Relaxed surfaces of PrTiO3 (Pnma)

Miller indices refer to the conventional cell with roughly a = 5.7 Å, b = 7.8 Å, c = 5.5 Å. A slab's termination, or an adsorbate's site, needn't be the most stable one. Unless it was free, the lattice is the bulk crystal's, which may come from another functional.

A (001) slab (24 O, 8 Pr and 8 Ti atoms), relaxed in RPBE:
40
Lattice="5.753 0 0 0 7.9932 0 0 0 26.2053" pbc="T T F"
O 4.759 0.102 7.985
O 4.759 3.897 7.985
Pr 0.361 5.996 8.474
O 2.824 5.996 8.64
Pr 0.328 1.999 8.845
Ti 3.187 4.041 8.892
Ti 3.187 7.95 8.892
O 2.737 1.999 9.208
O 1.038 4.392 10.129
O 1.038 7.599 10.129
O 3.881 4.222 10.703
O 3.881 7.77 10.703
O 5.565 1.999 11.177
Pr 2.443 5.996 11.583
Pr 3.094 1.999 11.706
Ti 5.645 4.009 11.71
Ti 5.645 7.982 11.71
O 5.752 5.996 12.233
O 1.585 0.383 12.862
O 1.585 3.615 12.862
O 4.462 0.383 13.343
O 4.462 3.615 13.343
O 2.875 5.996 13.972
Pr 0.217 1.999 14.499
Ti 2.768 4.009 14.496
Ti 2.768 7.982 14.496
Pr 5.32 5.996 14.622
O 2.689 1.999 15.028
O 1.004 4.222 15.503
O 1.004 7.77 15.503
O 3.914 4.392 16.077
O 3.914 7.599 16.077
O 5.613 1.999 16.998
Ti 0.311 4.041 17.313
Ti 0.311 7.95 17.313
Pr 3.205 1.999 17.36
O 5.7 5.996 17.565
Pr 3.237 5.996 17.731
O 1.883 0.102 18.22
O 1.883 3.897 18.22

A (001) slab with N added as an adsorbate (1 N, 24 O, 8 Pr and 8 Ti atoms, net moment 1.1 μB), relaxed in RPBE with the first 28 atoms held:
41
Lattice="5.753 0 0 0 7.9932 0 0 0 26.2053" pbc="T T F"
O 4.759 0.102 6.735
O 4.759 3.896 6.735
Pr 0.36 5.996 7.224
O 2.824 5.996 7.389
Pr 0.327 1.999 7.598
Ti 3.187 4.042 7.641
Ti 3.187 7.949 7.641
O 2.736 1.999 7.959
O 1.037 4.392 8.879
O 1.037 7.599 8.879
O 3.881 4.221 9.452
O 3.881 7.77 9.452
O 5.566 1.999 9.932
Pr 2.444 5.996 10.334
Pr 3.096 1.999 10.457
Ti 5.644 4.01 10.46
Ti 5.644 7.982 10.46
O 5.752 5.996 10.983
O 1.586 0.382 11.612
O 1.586 3.616 11.612
O 4.462 0.382 12.093
O 4.462 3.616 12.093
O 2.875 5.996 12.722
Pr 0.22 1.999 13.248
Ti 2.768 4.01 13.245
Ti 2.768 7.982 13.245
Pr 5.32 5.996 13.371
O 2.69 1.999 13.773
O 1.047 4.218 14.167
O 1.001 7.787 14.201
O 3.94 4.37 14.746
O 3.831 7.528 14.743
O 5.606 1.863 15.69
Ti 0.438 7.99 15.987
Ti 0.078 4.086 16.238
O 5.705 6.14 16.2
Pr 3.178 2.22 16.268
Pr 3.213 5.792 16.608
O 1.936 0.138 16.963
O 1.762 3.95 16.98
N 4.513 3.901 17.408
